Relaxed surfaces of MoC (P-6m2)

Miller indices refer to the conventional cell with roughly a = 2.9 Å, c = 2.8 Å. A slab's termination, or an adsorbate's site, needn't be the most stable one. Unless it was free, the lattice is the bulk crystal's, which may come from another functional.

A (10-10) slab (4 C and 4 Mo atoms), relaxed in r2SCAN with the first 4 atoms held:
8
Lattice="2.8174 0 0 0 2.9113 0 0 0 22.9842" pbc="T T F"
Mo 0 0 6.109
C 1.409 1.456 6.868
Mo 0 1.456 8.561
C 1.409 0 9.402
Mo 0 0 11.082
C 1.409 1.456 11.899
Mo 0 1.456 13.62
C 1.409 0 14.204

A (10-10) slab with H2O added as an adsorbate (20 C, 2 H, 20 Mo and 1 O atoms), relaxed in r2SCAN with the first 20 atoms held:
43
Lattice="-5.6348 2.9113 0 -2.8174 -5.8226 0 0 0 22.9842" pbc="T T F"
C -7.043 -2.911 6.268
C -4.226 -2.911 6.268
C -1.409 -2.911 6.268
C -4.226 0 6.268
C -1.409 0 6.268
Mo -2.817 -4.367 6.854
Mo -5.635 -1.456 6.854
Mo -2.817 -1.456 6.854
Mo -5.635 1.456 6.854
Mo -2.817 1.456 6.854
C -4.226 -4.367 8.561
C -7.043 -1.456 8.561
C -4.226 -1.456 8.561
C -1.409 -1.456 8.561
C -4.226 1.456 8.561
Mo -5.635 -2.911 9.402
Mo -2.817 -2.911 9.402
Mo -5.635 0 9.402
Mo -2.817 0 9.402
Mo 0 0 9.402
C -7.045 -2.912 11.077
C -4.223 -2.911 11.081
C -1.411 -2.911 11.082
C -4.224 0.001 11.077
C -1.408 0 11.09
Mo -2.816 -4.368 11.926
Mo -5.634 -1.455 11.907
Mo -2.817 -1.454 11.927
Mo -5.635 1.456 11.925
Mo -2.816 1.455 11.925
C -4.226 -4.361 13.649
C -4.214 -1.461 13.591
C -7.052 -1.449 13.591
C -4.224 1.455 13.585
C -1.404 -1.461 13.65
Mo -8.381 -2.914 14.396
Mo -5.642 -2.886 14.357
Mo -2.816 -2.911 14.377
Mo -5.622 -0.025 14.358
Mo -2.885 0.004 14.396
O -1.408 0.014 16.198
H -4.237 -4.986 16.72
H -1.398 -0.786 16.752

A (10-10) slab with H2O added as an adsorbate (20 C, 2 H, 20 Mo and 1 O atoms), relaxed in r2SCAN with the first 20 atoms held:
43
Lattice="-5.6348 2.9113 0 -2.8174 -5.8226 0 0 0 22.9842" pbc="T T F"
C -7.043 -2.911 6.268
C -4.226 -2.911 6.268
C -1.409 -2.911 6.268
C -4.226 0 6.268
C -1.409 0 6.268
Mo -2.817 -4.367 6.854
Mo -5.635 -1.456 6.854
Mo -2.817 -1.456 6.854
Mo -5.635 1.456 6.854
Mo -2.817 1.456 6.854
C -4.226 -4.367 8.561
C -7.043 -1.456 8.561
C -4.226 -1.456 8.561
C -1.409 -1.456 8.561
C -4.226 1.456 8.561
Mo -5.635 -2.911 9.402
Mo -2.817 -2.911 9.402
Mo -5.635 0 9.402
Mo -2.817 0 9.402
Mo 0 0 9.402
C -7.05 -2.915 11.082
C -4.226 -2.911 11.078
C -7.036 0.003 11.082
C -4.229 0.004 11.083
C -1.406 -0.004 11.083
Mo -2.816 -4.363 11.911
Mo -5.636 -1.46 11.911
Mo -2.818 -1.451 11.921
Mo -5.635 1.456 11.941
Mo -2.817 1.452 11.922
C -4.223 -4.384 13.596
C -7.043 -1.457 13.604
C -1.404 -1.459 13.643
C -4.229 -1.439 13.594
C -4.231 1.459 13.644
Mo -2.824 -5.779 14.414
Mo -5.605 -2.902 14.357
Mo -2.844 -2.919 14.356
Mo -5.629 -0.043 14.412
Mo -2.816 0 14.37
O -5.633 1.455 16.277
H -0.799 -1.479 16.821
H -4.831 1.403 16.818

A (10-10) slab with NH3 added as an adsorbate (20 C, 3 H, 20 Mo and 1 N atoms), relaxed in r2SCAN with the first 20 atoms held:
44
Lattice="-5.6348 2.9113 0 -2.8174 -5.8226 0 0 0 22.9842" pbc="T T F"
C -7.043 -2.911 6.268
C -4.226 -2.911 6.268
C -1.409 -2.911 6.268
C -4.226 0 6.268
C -1.409 0 6.268
Mo -2.817 -4.367 6.854
Mo -5.635 -1.456 6.854
Mo -2.817 -1.456 6.854
Mo -5.635 1.456 6.854
Mo -2.817 1.456 6.854
C -4.226 -4.367 8.561
C -7.043 -1.456 8.561
C -4.226 -1.456 8.561
C -1.409 -1.456 8.561
C -4.226 1.456 8.561
Mo -5.635 -2.911 9.402
Mo -2.817 -2.911 9.402
Mo -5.635 0 9.402
Mo -2.817 0 9.402
Mo 0 0 9.402
C -7.044 -2.912 11.078
C -4.223 -2.914 11.082
C -1.411 -2.909 11.082
C -4.222 0.002 11.076
C -1.408 0 11.091
Mo -5.634 -4.366 11.929
Mo -2.817 -4.368 11.922
Mo -5.634 -1.456 11.905
Mo -2.817 -1.454 11.928
Mo -5.635 1.455 11.923
C -7.051 -1.458 13.589
C -4.214 -1.465 13.581
C -4.224 1.465 13.584
C -4.236 -4.369 13.664
C -1.415 -1.455 13.664
Mo -5.621 -0.025 14.347
Mo -8.402 -2.913 14.374
Mo -5.637 -2.875 14.362
Mo -2.813 -2.925 14.369
Mo -2.91 -0.001 14.428
N -1.958 -0.067 16.508
H -1.339 -0.861 16.693
H -4.316 -5.025 16.796
H -2.791 -0.19 17.081

A (10-10) slab with NH3 added as an adsorbate (20 C, 3 H, 20 Mo and 1 N atoms), relaxed in r2SCAN with the first 20 atoms held:
44
Lattice="-5.6348 2.9113 0 -2.8174 -5.8226 0 0 0 22.9842" pbc="T T F"
Mo -5.635 -2.911 6.109
Mo -2.817 -2.911 6.109
Mo -5.635 0 6.109
Mo -2.817 0 6.109
Mo 0 0 6.109
C -4.226 -4.367 6.868
C -7.043 -1.456 6.868
C -4.226 -1.456 6.868
C -1.409 -1.456 6.868
C -4.226 1.456 6.868
Mo -2.817 -4.367 8.561
Mo -5.635 -1.456 8.561
Mo -2.817 -1.456 8.561
Mo -5.635 1.456 8.561
Mo -2.817 1.456 8.561
C -7.043 -2.911 9.402
C -4.226 -2.911 9.402
C -1.409 -2.911 9.402
C -4.226 0 9.402
C -1.409 0 9.402
Mo -5.636 -2.912 11.085
Mo -2.817 -2.912 11.082
Mo -5.635 0 11.083
Mo -2.819 0 11.083
Mo 0 0 11.084
C -4.229 -4.368 11.898
C -7.046 -1.46 11.919
C -4.226 -1.453 11.91
C -1.411 -1.458 11.91
C -4.225 1.461 11.92
Mo -2.834 -4.346 13.596
Mo -2.816 -1.456 13.62
Mo -5.615 -1.435 13.605
Mo -5.656 1.434 13.602
Mo -2.801 1.437 13.605
C -4.27 -2.911 14.211
C -1.363 0.004 14.234
C -1.42 -2.922 14.261
C -4.216 0.007 14.255
C -7.055 -2.908 14.389
N -7.116 -2.893 15.928
H -8.101 -2.993 16.202
H -6.574 -3.668 16.318
H -6.76 -2.002 16.284
